Relaxed surfaces of TiGeO3 (R-3)

Miller indices refer to the conventional cell with roughly a = 5.0 Å, c = 19.4 Å. A slab's termination, or an adsorbate's site, needn't be the most stable one. Unless it was free, the lattice is the bulk crystal's, which may come from another functional.

A (0001) slab (4 Ge, 12 O and 4 Ti atoms), relaxed in r2SCAN+rVV10+U:
20
Lattice="4.9748 0 0 -2.4874 4.3083 0 0 0 25.2197" pbc="T T F"
Ge 0 0 7.35
O -0.84 1.464 8.326
O 1.639 2.849 8.326
O -0.799 4.304 8.326
Ti 2.487 1.436 9.324
Ti 0 2.872 9.446
O 3.287 0.006 10.445
O 0.849 1.459 10.445
O 3.327 2.844 10.445
Ge 0 0 11.42
Ge 0 2.872 13.8
O 1.648 0.029 14.775
O 4.126 1.413 14.775
O 1.688 2.867 14.775
Ti 0 0 15.774
Ti 2.487 1.436 15.895
O 3.335 0.023 16.894
O 0.84 1.408 16.894
O 3.287 2.877 16.894
Ge 0 2.872 17.87
